Relaxed structures: I4/mcm W5Si3(110) on I222 Ag2BaSnS4(001)

3 cells of W5Si3(110) on 2 of Ag2BaSnS4(001), with [1-1-3] along [110]; the film is strained by +0.9% and −3.2% in the plane and +0.9% along its normal. The learned potential PET-MAD placed the film on the substrate, for up to three pairs of terminations. DFT then relaxed up to 6 Å on each side of the interface, with the rest of the substrate held and the rest of the film rigid, and the same atoms of each slab alone.

The interface (24 Ag, 12 Ba, 48 S, 36 Si, 12 Sn and 60 W atoms), relaxed in r2SCAN+rVV10:
192
Lattice="6.8451 7.1502 0 -6.8451 7.1502 0 0 0 51.2" pbc="T T F"
S -4.937 5.763 6.886
S 1.908 5.763 6.886
S -1.927 8.564 6.887
S 4.918 8.564 6.887
Ag -0.009 0.015 6.956
Ag -0.009 7.165 6.956
Sn -3.429 7.159 8.133
Sn 3.416 7.159 8.133
Ba 0.001 3.582 8.396
Ba 0.001 10.732 8.396
S -2.082 5.752 9.59
S 4.763 5.752 9.59
S -4.769 8.562 9.602
S 2.076 8.562 9.602
Ag -0.001 0.006 9.913
Ag -0.001 7.156 9.913
Ag -3.425 3.58 10.723
Ag 3.42 3.58 10.723
S -1.383 2.164 10.948
S -1.383 9.314 10.948
S 1.377 4.994 10.95
S 1.376 12.144 10.95
Sn 0 3.575 12.307
Ba -3.423 7.15 12.307
Ba 3.423 7.15 12.307
Sn 0 10.725 12.307
S 1.39 2.184 13.685
S -1.39 4.966 13.685
S 1.39 9.334 13.685
S -1.39 12.116 13.685
Ag -3.423 3.575 13.83
Ag 3.423 3.575 13.83
Ag 0 0 14.828
Ag 0 7.15 14.828
S -4.813 5.759 14.972
S 2.032 5.759 14.972
S -2.032 8.541 14.972
S 4.813 8.541 14.972
Ba 0 3.575 16.351
Sn -3.423 7.15 16.351
Sn 3.423 7.15 16.351
Ba 0 10.725 16.351
S -2.032 5.759 17.73
S 4.813 5.759 17.73
S -4.813 8.541 17.73
S 2.032 8.541 17.73
Ag 0 0 17.875
Ag 0 7.15 17.875
Ag -3.423 3.575 18.872
Ag 3.423 3.575 18.872
S -1.39 2.184 19.017
S 1.39 4.966 19.017
S -1.39 9.334 19.017
S 1.39 12.116 19.017
Sn 0 3.575 20.396
Ba -3.423 7.15 20.396
Ba 3.423 7.15 20.396
Sn 0 10.725 20.396
S 1.39 2.184 21.775
S -1.39 4.966 21.775
S 1.39 9.334 21.775
S -1.39 12.116 21.775
Ag -3.423 3.575 21.919
Ag 3.423 3.575 21.919
Ag 0 0 22.917
Ag 0 7.15 22.917
S -4.813 5.759 23.062
S 2.032 5.759 23.062
S -2.032 8.541 23.062
S 4.813 8.541 23.062
Ba 0 3.575 24.441
Sn -3.423 7.15 24.441
Sn 3.423 7.15 24.441
Ba 0 10.725 24.441
S 4.862 5.719 25.716
S -1.951 5.787 25.798
S -4.718 8.589 25.845
S 2.022 8.6 25.769
Ag 0.011 7.238 25.943
Ag -6.804 7.152 26.202
Ag -3.291 10.662 26.729
S 1.581 4.963 26.829
Ag 3.449 10.656 26.797
S -1.315 2.098 27.068
S 1.491 12.228 27.175
S -1.183 9.604 27.467
Ba 3.433 7.067 28.274
Ba -3.139 7.214 28.32
Sn -0.104 4.691 28.553
Sn 0.325 11.079 29.013
Ag -2.024 3.003 29.342
S 0.132 7.098 29.441
Ag -2.469 10.936 29.361
S 2.3 9.59 29.529
S 1.345 3.75 30.717
S -5.356 6.252 30.701
Si -2.1 4.861 31.602
W -0.687 7.208 31.612
Si 4.73 7.236 31.59
Si -2.075 9.521 31.562
W -0.752 11.992 31.577
W 3.451 4.824 31.732
W 3.344 9.6 31.656
W -0.79 2.478 31.773
W -3.363 7.215 31.833
W -4.495 4.852 32.583
W 0.293 4.883 32.613
W -6.57 7.243 32.572
W 2.348 7.261 32.641
W -4.469 9.602 32.622
W 0.321 9.592 32.594
Si 0.256 2.447 34.035
W -2.057 3.67 34.005
Si 2.425 4.862 34.015
W -2.122 6.047 34.035
W 4.755 6.062 34.015
Si 0.195 7.229 33.999
Si -4.464 7.251 34.036
W -2.092 8.444 34.029
W 4.771 8.429 34.024
Si 2.467 9.648 34.004
W -2.091 10.819 33.955
Si 0.212 12.019 33.953
W -4.515 4.853 35.343
W 2.343 7.252 35.328
W 0.333 9.628 35.308
W 2.366 2.472 35.357
W 0.318 4.864 35.367
W -6.545 7.235 35.376
Si -2.096 4.849 36.314
Si 4.755 7.243 36.315
Si -2.073 9.649 36.304
W -0.717 2.479 36.413
W 3.407 4.869 36.389
W -3.447 7.242 36.403
W -0.712 7.249 36.408
W 3.392 9.625 36.408
W -0.715 11.994 36.405
Si 1.342 3.667 37.415
Si -5.503 6.05 37.415
Si 1.343 6.051 37.413
Si -5.503 8.434 37.413
Si 1.342 8.434 37.415
Si 1.343 10.817 37.413
W -3.452 4.859 38.431
W -0.711 4.858 38.429
W 3.394 7.242 38.431
W 6.134 7.242 38.429
W -3.451 9.626 38.431
W -0.711 9.625 38.429
Si -2.08 2.475 38.532
Si -2.08 7.242 38.532
Si -2.08 12.009 38.532
W 0.329 2.474 39.466
W 2.353 4.858 39.466
W -4.492 7.242 39.466
W 0.329 7.241 39.466
W 2.353 9.625 39.466
W 0.329 12.008 39.466
W -2.083 3.666 40.807
Si -4.409 4.857 40.84
Si 0.244 4.857 40.839
W 4.763 6.049 40.807
W -2.081 6.05 40.809
Si -6.601 7.24 40.839
Si 2.436 7.241 40.84
W -2.083 8.432 40.807
W 4.764 8.434 40.809
Si -4.409 9.624 40.84
Si 0.245 9.623 40.839
W -2.081 10.817 40.809
W 0.28 2.474 42.237
W 2.402 4.859 42.233
W -4.443 7.242 42.233
W 0.28 7.24 42.237
W 2.402 9.626 42.233
W 0.28 12.007 42.237
Si -2.08 2.477 43.218
W -3.444 4.858 43.184
W -0.712 4.856 43.189
Si -2.08 7.244 43.218
W 3.401 7.242 43.184
W 6.133 7.239 43.189
W -3.444 9.625 43.184
W -0.712 9.623 43.189
Si -2.08 12.011 43.218
Si 1.348 3.668 44.323
Si 1.342 6.049 44.318
Si -5.497 6.051 44.323
Si -5.503 8.432 44.318
Si 1.348 8.435 44.323
Si 1.342 10.816 44.318

The strained slab of I4/mcm W5Si3(110) alone (36 Si and 60 W atoms), relaxed in r2SCAN+rVV10:
96
Lattice="6.8451 7.1502 0 -6.8451 7.1502 0 0 0 25.92" pbc="T T F"
Si -2.038 4.87 6.554
Si 4.807 7.254 6.554
Si -2.038 9.637 6.554
W -0.704 2.487 6.822
W 3.473 4.87 6.822
W -3.372 7.254 6.822
W -0.704 7.254 6.822
W 3.473 9.637 6.822
W -0.704 12.02 6.822
W 2.375 2.487 7.611
W -4.47 4.87 7.611
W 0.395 4.87 7.611
W -6.451 7.254 7.611
W 2.375 7.254 7.611
W 0.395 9.637 7.611
W -2.038 3.684 9.036
W -2.038 6.056 9.036
W 4.807 6.067 9.036
W 4.807 8.44 9.036
W -2.038 8.451 9.036
W -2.038 10.823 9.036
Si 0.294 2.487 9.061
Si 2.476 4.87 9.061
Si -4.369 7.254 9.061
Si 0.294 7.253 9.061
Si 2.476 9.637 9.061
Si 0.294 12.02 9.061
W -4.429 4.87 10.373
W 0.353 4.87 10.373
W -6.492 7.253 10.373
W 2.416 7.254 10.373
W -4.429 9.637 10.373
W 0.354 9.637 10.373
Si -2.038 4.87 11.346
Si 4.807 7.253 11.346
Si -2.038 9.637 11.346
W -0.668 2.487 11.433
W 3.437 4.87 11.434
W -3.408 7.254 11.434
W -0.668 7.253 11.433
W 3.438 9.637 11.434
W -0.668 12.02 11.433
Si 1.384 3.678 12.445
Si -5.461 6.062 12.445
Si 1.385 6.062 12.443
Si -5.46 8.445 12.443
Si 1.384 8.445 12.445
Si 1.385 10.829 12.443
W -3.409 4.87 13.462
W -0.669 4.87 13.46
W 3.436 7.254 13.462
W 6.177 7.253 13.46
W -3.409 9.637 13.462
W -0.669 9.637 13.46
Si -2.038 2.487 13.562
Si -2.038 7.253 13.562
Si -2.038 12.02 13.562
W 0.371 2.486 14.496
W 2.395 4.87 14.497
W -4.45 7.253 14.497
W 0.371 7.252 14.496
W 2.395 9.636 14.497
W 0.371 12.019 14.496
W -2.04 3.677 15.837
W -2.039 6.062 15.839
W 4.805 6.06 15.837
W -2.04 8.444 15.837
W 4.807 8.445 15.839
W -2.039 10.829 15.839
Si -4.367 4.869 15.87
Si 0.287 4.868 15.869
Si -6.558 7.251 15.869
Si 2.479 7.252 15.87
Si -4.367 9.635 15.87
Si 0.287 9.635 15.869
W 0.322 2.485 17.267
W 2.444 4.87 17.263
W -4.401 7.254 17.263
W 0.322 7.252 17.267
W 2.444 9.637 17.263
W 0.322 12.019 17.267
Si -2.038 2.489 18.248
W -3.402 4.87 18.214
W -0.67 4.867 18.219
Si -2.038 7.255 18.248
W 3.443 7.253 18.214
W 6.175 7.251 18.219
W -3.402 9.636 18.214
W -0.67 9.634 18.219
Si -2.038 12.022 18.248
Si 1.384 6.06 19.348
Si -5.461 8.444 19.348
Si 1.385 10.827 19.348
Si 1.391 3.679 19.353
Si -5.455 6.063 19.353
Si 1.391 8.446 19.353

The interface (24 Ag, 12 Ba, 48 S, 36 Si, 12 Sn and 60 W atoms), relaxed in r2SCAN+rVV10:
192
Lattice="6.8451 7.1502 0 -6.8451 7.1502 0 0 0 51.2" pbc="T T F"
Ag -0.009 0.015 6.723
S -4.937 5.763 6.653
S 1.908 5.763 6.653
Ag -0.009 7.165 6.723
S -1.927 8.564 6.654
S 4.918 8.564 6.654
Sn -3.429 7.159 7.9
Sn 3.416 7.159 7.9
Ba 0.001 3.582 8.163
Ba 0.001 10.732 8.163
S -2.082 5.752 9.357
S 4.763 5.752 9.357
S -4.769 8.562 9.369
S 2.076 8.562 9.369
Ag -0.001 0.006 9.68
Ag -0.001 7.156 9.68
Ag -3.425 3.58 10.49
Ag 3.42 3.58 10.49
S -1.383 2.164 10.716
S 1.377 4.994 10.718
S -1.383 9.314 10.716
S 1.376 12.144 10.718
Sn 0 3.575 12.074
Ba -3.423 7.15 12.074
Ba 3.423 7.15 12.074
Sn 0 10.725 12.074
S 1.39 2.184 13.453
S -1.39 4.966 13.453
S 1.39 9.334 13.453
S -1.39 12.116 13.453
Ag -3.423 3.575 13.597
Ag 3.423 3.575 13.597
Ag 0 0 14.595
Ag 0 7.15 14.595
S -4.813 5.759 14.74
S 2.032 5.759 14.74
S -2.032 8.541 14.74
S 4.813 8.541 14.74
Ba 0 3.575 16.118
Sn -3.423 7.15 16.118
Sn 3.423 7.15 16.118
Ba 0 10.725 16.118
S -2.032 5.759 17.497
S 4.813 5.759 17.497
S -4.813 8.541 17.497
S 2.032 8.541 17.497
Ag 0 0 17.642
Ag 0 7.15 17.642
Ag -3.423 3.575 18.64
Ag 3.423 3.575 18.64
S -1.39 2.184 18.784
S 1.39 4.966 18.784
S -1.39 9.334 18.784
S 1.39 12.116 18.784
Sn 0 3.575 20.163
Ba -3.423 7.15 20.163
Ba 3.423 7.15 20.163
Sn 0 10.725 20.163
S 1.39 2.184 21.542
S -1.39 4.966 21.542
S 1.39 9.334 21.542
S -1.39 12.116 21.542
Ag -3.423 3.575 21.686
Ag 3.423 3.575 21.686
Ag 0 0 22.684
Ag 0 7.15 22.684
S -4.813 5.759 22.829
S 2.032 5.759 22.829
S -2.032 8.541 22.829
S 4.813 8.541 22.829
Ba 0 3.575 24.208
Sn -3.423 7.15 24.208
Sn 3.423 7.15 24.208
Ba 0 10.725 24.208
S -2.018 5.625 25.42
S 2.009 8.571 25.519
S 4.838 5.818 25.617
S -4.809 8.49 25.67
Ag -6.822 7.143 25.779
Ag -0.009 7.088 25.822
Ag 3.325 10.625 26.552
Ag 3.379 3.557 26.691
S -1.392 9.266 26.686
S 1.285 12.014 26.924
S 1.404 5.025 27.014
S -1.351 2.476 27.286
Ba -3.264 6.656 28.014
Ba 3.375 7.28 28.1
Sn -0.472 10.926 28.281
Sn 0.785 3.427 28.85
Ag -2.578 3.329 29.256
S 0.99 9.218 29.587
S -3.133 9.102 29.677
Ag -2.469 11.584 29.997
S -1.06 5.458 30.162
S 5.813 7.64 30.209
Si 2.374 5.603 30.91
Si 2.413 10.344 30.905
Si -4.47 8.021 31.011
Si -0.993 2.139 31.87
W -2.422 4.362 31.944
W 0.394 4.426 31.927
Si -0.99 6.967 31.919
W 4.43 6.748 31.999
W -6.439 6.826 31.971
W -2.396 9.206 32.018
W 0.404 9.168 32.011
Si -0.927 11.542 31.992
W 1.377 2.101 32.937
W 3.398 4.365 32.94
W -3.387 6.742 32.905
W 1.441 6.852 32.913
W 3.434 9.107 32.896
W 1.458 11.637 32.877
W -0.997 5.636 34.24
W 5.847 8.016 34.228
W -1.027 3.242 34.331
Si -3.315 4.408 34.326
Si 1.302 4.425 34.321
Si -5.518 6.808 34.331
Si -3.319 9.166 34.339
Si 1.325 9.219 34.337
W -0.99 10.395 34.339
W -0.999 12.775 34.336
Si 3.526 6.782 34.354
W -0.985 8.01 34.371
W 1.392 2.032 35.69
W 3.445 4.416 35.678
W -3.394 6.803 35.673
W 1.383 6.803 35.669
W 3.445 9.187 35.675
W 1.403 11.567 35.673
Si -1.004 2.022 36.609
Si -1.006 6.777 36.629
Si -0.999 11.58 36.633
W -2.371 4.43 36.723
W 0.37 4.428 36.724
W -6.475 6.811 36.724
W 4.474 6.813 36.723
W -2.371 9.197 36.723
W 0.37 9.194 36.724
Si 2.421 3.238 37.738
Si -4.424 5.621 37.738
Si 2.421 5.621 37.74
Si -4.424 8.004 37.74
Si 2.422 8.005 37.738
Si 2.421 10.388 37.74
W 0.368 2.046 38.754
W -2.373 6.813 38.756
W 0.368 6.812 38.754
W 4.473 9.196 38.756
W -2.373 11.58 38.756
W 0.368 11.579 38.754
Si -1.001 4.429 38.856
Si 5.844 6.812 38.856
Si -1.001 9.196 38.856
W -3.412 4.428 39.792
W 1.408 4.429 39.791
W -5.437 6.813 39.791
W 3.433 6.812 39.792
W -3.412 9.195 39.792
W 1.408 9.196 39.791
W -1.001 3.24 41.14
W -1.006 5.616 41.139
W -1.001 8.007 41.14
W 5.839 7.999 41.139
W -1.006 10.382 41.139
W -1.001 12.774 41.14
Si 1.324 2.063 41.15
Si 3.515 4.407 41.152
Si -3.331 6.79 41.152
Si 1.324 6.83 41.15
Si 3.514 9.174 41.152
Si 1.324 11.596 41.15
W -3.381 4.368 42.548
W 3.464 6.752 42.548
W -3.381 9.135 42.548
W 1.376 4.492 42.55
W -5.469 6.875 42.55
W 1.376 9.259 42.55
W 0.389 2.084 43.471
W -2.387 6.771 43.47
W 0.389 6.851 43.471
W 4.458 9.154 43.47
W -2.387 11.537 43.47
W 0.389 11.617 43.471
Si -0.999 4.43 43.584
Si 5.846 6.814 43.584
Si -0.999 9.197 43.584
Si 2.419 3.24 44.545
Si -4.426 5.624 44.545
Si 2.419 8.007 44.545

The strained slab of I4/mcm W5Si3(110) alone (36 Si and 60 W atoms), relaxed in r2SCAN+rVV10:
96
Lattice="6.8451 7.1502 0 -6.8451 7.1502 0 0 0 26.88" pbc="T T F"
Si 2.43 5.622 6.657
Si -4.415 8.005 6.657
Si 2.43 10.389 6.657
Si -0.992 2.047 7.558
Si -0.992 6.814 7.558
Si -0.992 11.581 7.558
W -2.394 4.389 7.742
W 0.411 4.471 7.742
W 4.451 6.772 7.742
W -6.434 6.854 7.742
W -2.394 9.156 7.742
W 0.411 9.237 7.742
W 1.437 2.138 8.617
W 3.424 4.34 8.618
W -3.421 6.723 8.618
W 1.437 6.905 8.617
W 3.424 9.106 8.618
W 1.437 11.671 8.617
W -0.999 3.229 10.015
Si -3.302 4.407 10.043
Si 1.318 4.453 10.043
W -0.986 5.632 10.014
Si -5.528 6.837 10.043
Si 3.543 6.79 10.043
W -0.999 7.995 10.015
W 5.859 8.015 10.014
Si -3.302 9.174 10.043
Si 1.318 9.22 10.043
W -0.986 10.399 10.014
W -0.998 12.762 10.015
W 1.41 2.049 11.362
W 3.451 4.428 11.362
W -3.394 6.811 11.362
W 1.41 6.816 11.362
W 3.451 9.194 11.362
W 1.41 11.583 11.362
Si -0.993 2.047 12.326
Si -0.993 6.814 12.326
Si -0.993 11.58 12.326
W -2.362 4.431 12.422
W 0.379 4.429 12.424
W -6.466 6.812 12.424
W 4.483 6.815 12.422
W -2.362 9.198 12.422
W 0.379 9.196 12.424
Si 2.43 3.239 13.437
Si -4.415 5.622 13.437
Si 2.43 5.622 13.439
Si -4.415 8.005 13.439
Si 2.431 8.006 13.437
Si 2.43 10.389 13.439
W 0.377 2.047 14.454
W -2.364 6.814 14.456
W 0.377 6.814 14.454
W 4.482 9.198 14.456
W -2.364 11.581 14.456
W 0.377 11.58 14.454
Si -0.992 4.43 14.556
Si 5.853 6.814 14.556
Si -0.992 9.197 14.556
W -3.403 4.43 15.491
W 1.417 4.431 15.49
W -5.428 6.814 15.49
W 3.442 6.813 15.491
W -3.403 9.197 15.491
W 1.417 9.197 15.49
Si 1.333 2.064 16.85
W -0.992 3.241 16.84
W -0.997 5.617 16.838
Si 1.333 6.831 16.85
W -0.992 8.008 16.84
W 5.848 8 16.838
W -0.997 10.384 16.838
Si 1.333 11.598 16.85
W -0.992 12.775 16.84
Si 3.524 4.408 16.851
Si -3.322 6.792 16.851
Si 3.523 9.175 16.851
W -3.372 4.369 18.247
W 1.385 4.493 18.249
W 3.473 6.753 18.247
W -5.46 6.877 18.249
W -3.372 9.136 18.247
W 1.385 9.26 18.249
W 0.398 2.085 19.171
W -2.378 6.772 19.169
W 0.398 6.852 19.171
W 4.467 9.155 19.169
W -2.378 11.539 19.169
W 0.398 11.619 19.171
Si -0.99 4.431 19.283
Si 5.855 6.815 19.283
Si -0.99 9.198 19.283
Si 2.428 3.242 20.244
Si -4.417 5.625 20.244
Si 2.428 8.009 20.244

The interface (24 Ag, 12 Ba, 48 S, 36 Si, 12 Sn and 60 W atoms), relaxed in r2SCAN+rVV10:
192
Lattice="6.8451 7.1502 0 -6.8451 7.1502 0 0 0 51.2" pbc="T T F"
S -4.937 5.763 6.84
S 1.908 5.763 6.84
S -1.927 8.564 6.841
S 4.918 8.564 6.841
Ag -0.009 0.015 6.91
Ag -0.009 7.165 6.91
Sn -3.429 7.159 8.087
Sn 3.416 7.159 8.087
Ba 0.001 3.582 8.35
Ba 0.001 10.732 8.35
S -2.082 5.752 9.544
S 4.763 5.752 9.544
S -4.769 8.562 9.556
S 2.076 8.562 9.556
Ag -0.001 0.006 9.866
Ag -0.001 7.156 9.866
Ag -3.425 3.58 10.677
Ag 3.42 3.58 10.677
S -1.383 2.164 10.902
S 1.377 4.994 10.905
S -1.383 9.314 10.902
S 1.376 12.144 10.905
Sn 0 3.575 12.261
Ba -3.423 7.15 12.261
Ba 3.423 7.15 12.261
Sn 0 10.725 12.261
S 1.39 2.184 13.639
S -1.39 4.966 13.639
S 1.39 9.334 13.639
S -1.39 12.116 13.639
Ag -3.423 3.575 13.784
Ag 3.423 3.575 13.784
Ag 0 0 14.782
Ag 0 7.15 14.782
S -4.813 5.759 14.926
S 2.032 5.759 14.926
S -2.032 8.541 14.926
S 4.813 8.541 14.926
Ba 0 3.575 16.305
Sn -3.423 7.15 16.305
Sn 3.423 7.15 16.305
Ba 0 10.725 16.305
S -2.032 5.759 17.684
S 4.813 5.759 17.684
S -4.813 8.541 17.684
S 2.032 8.541 17.684
Ag 0 0 17.829
Ag 0 7.15 17.829
Ag -3.423 3.575 18.826
Ag 3.423 3.575 18.826
S -1.39 2.184 18.971
S 1.39 4.966 18.971
S -1.39 9.334 18.971
S 1.39 12.116 18.971
Sn 0 3.575 20.35
Ba -3.423 7.15 20.35
Ba 3.423 7.15 20.35
Sn 0 10.725 20.35
S 1.39 2.184 21.729
S -1.39 4.966 21.729
S 1.39 9.334 21.729
S -1.39 12.116 21.729
Ag -3.423 3.575 21.873
Ag 3.423 3.575 21.873
Ag 0 0 22.871
Ag 0 7.15 22.871
S -4.813 5.759 23.016
S 2.032 5.759 23.016
S -2.032 8.541 23.016
S 4.813 8.541 23.016
Ba 0 3.575 24.395
Sn -3.423 7.15 24.395
Sn 3.423 7.15 24.395
Ba 0 10.725 24.395
S -2.014 5.718 25.713
S 4.885 5.821 25.772
S -4.827 8.558 25.77
S 2.08 8.598 25.758
Ag -6.734 7.065 25.935
Ag -0.002 7.192 25.974
Ag -3.299 10.787 26.825
Ag -3.357 3.63 26.892
S 1.527 5.041 26.884
S -1.417 9.253 27.066
S 1.356 11.987 27.064
S -1.334 2.335 27.432
Ba -3.515 7.04 28.271
Ba 3.504 7.231 28.277
Sn 0.341 10.205 28.592
Sn 0.565 3.636 28.704
S -0.957 5.646 29.422
S -1.34 12.048 29.431
Ag -2.47 3.24 29.635
Ag 2.963 4.712 30.413
S -4.123 9.094 30.588
S -4.241 4.852 30.807
Si -0.755 2.694 31.513
Si -0.741 5.16 31.547
Si 6.034 7.508 31.544
Si -0.815 12.255 31.539
Si -0.621 7.533 31.593
Si -0.655 9.834 31.582
W 1.348 1.545 32.57
W -2.81 3.892 32.598
W 1.351 6.302 32.635
Si -4.159 6.357 32.622
W -2.787 8.699 32.57
Si 2.68 8.678 32.608
W 1.27 11.078 32.638
W 4.016 6.324 32.671
Si 2.673 3.976 32.771
W 0.298 3.906 33.59
W -1.804 6.337 33.577
W 5.069 8.694 33.631
W -1.785 11.054 33.613
W 0.313 13.494 33.591
W 0.309 8.694 33.674
Si 0.375 1.544 34.996
Si -1.855 3.929 34.993
W -4.159 5.131 34.988
Si 0.374 6.299 34.998
Si 5.003 6.302 35.011
W -4.159 7.51 35.023
W 2.692 7.514 35.007
Si -1.849 8.696 35.009
W -4.165 9.891 35.045
W 2.686 9.89 35.003
Si 0.372 11.092 35.02
W 2.687 5.125 35.073
W 0.257 3.92 36.349
W -1.741 6.306 36.358
W 0.269 8.691 36.394
W 5.112 8.693 36.382
W -1.739 11.071 36.367
W 0.27 13.462 36.359
Si 2.687 3.927 37.319
Si -4.158 6.31 37.319
Si 2.687 8.694 37.319
W 1.315 1.542 37.42
W -2.789 3.927 37.419
W 1.315 6.309 37.42
W 4.056 6.311 37.419
W -2.789 8.694 37.419
W 1.314 11.075 37.42
Si -0.736 2.735 38.436
Si -0.737 5.119 38.434
Si -0.736 7.502 38.436
Si 6.108 7.502 38.434
Si -0.737 9.885 38.434
Si -0.736 12.268 38.436
W 1.315 3.927 39.447
W -5.53 6.311 39.447
W -2.788 6.311 39.447
W 1.315 8.694 39.447
W 4.057 8.694 39.447
W -2.788 11.078 39.447
Si 2.685 6.311 39.532
Si -4.16 8.694 39.532
Si 2.685 11.078 39.532
W 0.284 1.543 40.498
W -1.758 3.927 40.496
W 0.284 6.31 40.498
W 5.088 6.31 40.496
W -1.758 8.694 40.496
W 0.284 11.077 40.498
Si 0.338 3.924 41.832
W -4.157 5.112 41.834
W 2.687 5.126 41.831
Si -1.811 6.309 41.831
W -4.159 7.509 41.831
W 2.688 7.495 41.834
Si 0.338 8.691 41.832
Si 5.034 8.692 41.831
W -4.157 9.879 41.834
W 2.687 9.893 41.831
Si -1.811 11.075 41.831
Si 0.338 13.458 41.832
W 0.36 1.542 43.209
W -1.832 3.928 43.207
W 0.36 6.309 43.209
W 5.013 6.311 43.207
W -1.832 8.694 43.207
W 0.36 11.076 43.209
W 1.414 3.924 44.06
W -5.431 6.307 44.06
W -2.882 6.309 44.062
W 1.414 8.691 44.06
W 3.963 8.693 44.062
W -2.882 11.076 44.062
Si 2.686 6.307 44.314
Si -4.159 8.69 44.314
Si 2.686 11.074 44.314

The strained slab of I4/mcm W5Si3(110) alone (36 Si and 60 W atoms), relaxed in r2SCAN+rVV10:
96
Lattice="6.8451 7.1502 0 -6.8451 7.1502 0 0 0 25.92" pbc="T T F"
Si -0.735 2.749 6.616
Si -0.735 5.132 6.615
Si -0.735 7.515 6.615
Si 6.111 7.515 6.615
Si -0.735 9.898 6.615
Si -0.735 12.282 6.616
Si 2.688 3.94 7.601
Si -4.157 6.324 7.601
Si 2.688 8.707 7.601
W 1.32 1.557 7.728
W -2.79 3.94 7.728
W 1.32 6.324 7.728
W 4.056 6.324 7.728
W -2.79 8.707 7.728
W 1.32 11.09 7.728
W 0.314 3.94 8.68
W -1.783 6.324 8.68
W 0.314 8.707 8.68
W 5.062 8.707 8.68
W -1.783 11.091 8.68
W 0.314 13.474 8.68
Si 0.377 1.557 10.056
Si -1.846 3.94 10.056
W -4.157 5.141 10.056
W 2.688 5.123 10.056
Si 0.377 6.323 10.056
Si 4.999 6.324 10.056
W -4.157 7.506 10.056
W 2.688 7.525 10.056
Si -1.846 8.707 10.056
W -4.157 9.908 10.056
W 2.688 9.889 10.056
Si 0.377 11.09 10.056
W 0.266 3.94 11.409
W -1.735 6.324 11.408
W 0.266 8.706 11.409
W 5.11 8.708 11.408
W -1.735 11.091 11.408
W 0.266 13.473 11.409
Si 2.689 3.941 12.359
Si -4.156 6.324 12.359
Si 2.689 8.707 12.359
W 1.316 1.555 12.46
W -2.788 3.941 12.458
W 1.316 6.322 12.46
W 4.058 6.325 12.458
W -2.788 8.708 12.458
W 1.316 11.089 12.46
Si -0.734 2.749 13.475
Si -0.735 5.132 13.473
Si -0.734 7.515 13.475
Si 6.11 7.516 13.473
Si -0.735 9.899 13.473
Si -0.734 12.282 13.475
W 1.317 3.941 14.486
W -5.528 6.324 14.486
W -2.786 6.325 14.487
W 1.317 8.708 14.486
W 4.059 8.708 14.487
W -2.786 11.091 14.487
Si 2.687 6.325 14.571
Si -4.158 8.708 14.571
Si 2.687 11.092 14.571
W 0.285 1.557 15.537
W -1.756 3.941 15.535
W 0.285 6.324 15.537
W 5.089 6.324 15.535
W -1.756 8.708 15.535
W 0.285 11.09 15.537
Si 0.34 3.938 16.871
W -4.155 5.126 16.873
W 2.688 5.14 16.871
Si -1.809 6.322 16.871
W -4.157 7.523 16.871
W 2.69 7.509 16.873
Si 0.339 8.705 16.871
Si 5.036 8.706 16.871
W -4.155 9.893 16.873
W 2.688 9.906 16.871
Si -1.809 11.089 16.871
Si 0.339 13.472 16.871
W 0.362 1.556 18.249
W -1.83 3.941 18.247
W 0.362 6.323 18.249
W 5.015 6.325 18.247
W -1.83 8.708 18.247
W 0.362 11.089 18.249
W 1.416 3.938 19.099
W -5.429 6.321 19.099
W -2.88 6.323 19.102
W 1.416 8.704 19.099
W 3.965 8.706 19.102
W -2.88 11.09 19.102
Si 2.688 6.321 19.353
Si -4.157 8.704 19.353
Si 2.688 11.087 19.353
